Relaxed point defects in Re3B4 (P63/mmc)

Each is one defect in a periodic cell, named by the atoms that it adds and removes. Nearby atoms may have rearranged, and its site needn't be the most stable one. Unless it was free, the lattice is the bulk crystal's, which may come from another functional.

One Re vacancy (B72Re53), relaxed in r2SCAN:
125
Lattice="-8.636 0 0 4.318 -7.479 0 0 0 19.2595" pbc="T T T"
Re -2.878 -6.648 1.086
Re 0 -6.648 1.091
Re 2.878 -6.648 1.086
Re -4.318 -4.154 1.086
Re -1.441 -4.156 1.086
Re 1.441 -4.156 1.086
Re -5.757 -1.662 1.091
Re -2.879 -1.662 1.091
Re 0 -1.66 1.086
B -4.318 -5.817 2.586
B -1.438 -5.817 2.584
B 1.438 -5.817 2.584
B -5.758 -3.323 2.584
B -2.878 -3.323 2.584
B 0 -3.324 2.586
B -7.196 -0.832 2.584
B -4.318 -0.831 2.583
B -1.44 -0.832 2.584
B -2.881 -6.647 3.3
B 0 -6.65 3.302
B 2.881 -6.647 3.3
B -4.318 -4.157 3.3
B -1.438 -4.154 3.303
B 1.438 -4.154 3.303
B -5.756 -1.661 3.302
B -2.88 -1.661 3.302
B 0 -1.663 3.303
Re -4.318 -5.817 4.802
Re -1.441 -5.817 4.824
Re 1.441 -5.817 4.824
Re -5.756 -3.326 4.824
Re -2.88 -3.326 4.824
Re 0 -3.324 4.818
Re -7.197 -0.829 4.824
Re -4.318 -0.831 4.82
Re -1.439 -0.829 4.824
B 0 -6.649 6.344
B -1.439 -4.155 6.344
B 1.439 -4.155 6.344
B -5.756 -1.661 6.344
B -2.88 -1.661 6.344
B 0 -1.662 6.344
B -2.876 -6.65 6.353
B 2.876 -6.65 6.353
B -4.318 -4.152 6.353
B -4.318 -5.817 7.015
B -1.444 -5.822 7.065
B 1.444 -5.822 7.065
B -5.751 -3.326 7.065
B -2.885 -3.326 7.065
B 0 -3.324 7.053
B -7.195 -0.824 7.065
B -4.318 -0.831 7.059
B -1.441 -0.824 7.065
Re 0 -6.647 8.549
Re -5.759 -1.663 8.549
Re -2.878 -1.663 8.549
Re -2.907 -6.632 8.554
Re 2.907 -6.632 8.554
Re -4.318 -4.188 8.554
Re -1.44 -4.155 8.555
Re 1.44 -4.155 8.555
Re 0 -1.662 8.555
Re -1.425 -5.825 10.705
Re 1.425 -5.825 10.705
Re -5.758 -3.307 10.705
Re -2.878 -3.307 10.705
Re 0 -3.324 10.718
Re -7.182 -0.84 10.705
Re -4.318 -0.831 10.722
Re -1.454 -0.84 10.705
B 0 -6.65 12.216
B -2.905 -6.633 12.201
B 2.905 -6.633 12.201
B -4.318 -4.186 12.201
B -1.449 -4.16 12.198
B 1.449 -4.16 12.198
B -5.755 -1.661 12.216
B -2.881 -1.661 12.216
B 0 -1.651 12.198
B -4.318 -5.817 12.913
B -1.445 -5.819 12.915
B 1.445 -5.819 12.915
B -5.753 -3.328 12.915
B -2.883 -3.328 12.915
B 0 -3.324 12.925
B -7.198 -0.825 12.915
B -4.318 -0.831 12.932
B -1.438 -0.825 12.915
Re -2.889 -6.642 14.422
Re 0 -6.649 14.445
Re 2.889 -6.642 14.422
Re -4.318 -4.167 14.422
Re -1.438 -4.154 14.436
Re 1.438 -4.154 14.436
Re -5.757 -1.662 14.445
Re -2.879 -1.662 14.445
Re 0 -1.664 14.436
B -4.318 -5.817 15.98
B -1.44 -5.817 15.959
B 1.44 -5.817 15.959
B -5.758 -3.324 15.959
B -2.878 -3.324 15.959
B 0 -3.324 15.963
B -7.197 -0.831 15.959
B -4.318 -0.831 15.962
B -1.439 -0.831 15.959
B -2.876 -6.65 16.674
B 0 -6.648 16.676
B 2.876 -6.65 16.674
B -4.318 -4.152 16.674
B -1.44 -4.155 16.672
B 1.44 -4.155 16.672
B -5.757 -1.662 16.676
B -2.879 -1.662 16.676
B 0 -1.662 16.672
Re -4.318 -5.817 18.169
Re -1.44 -5.819 18.171
Re 1.44 -5.819 18.171
Re -5.756 -3.323 18.171
Re -2.88 -3.323 18.171
Re 0 -3.324 18.17
Re -7.195 -0.83 18.171
Re -4.318 -0.831 18.171
Re -1.441 -0.83 18.171
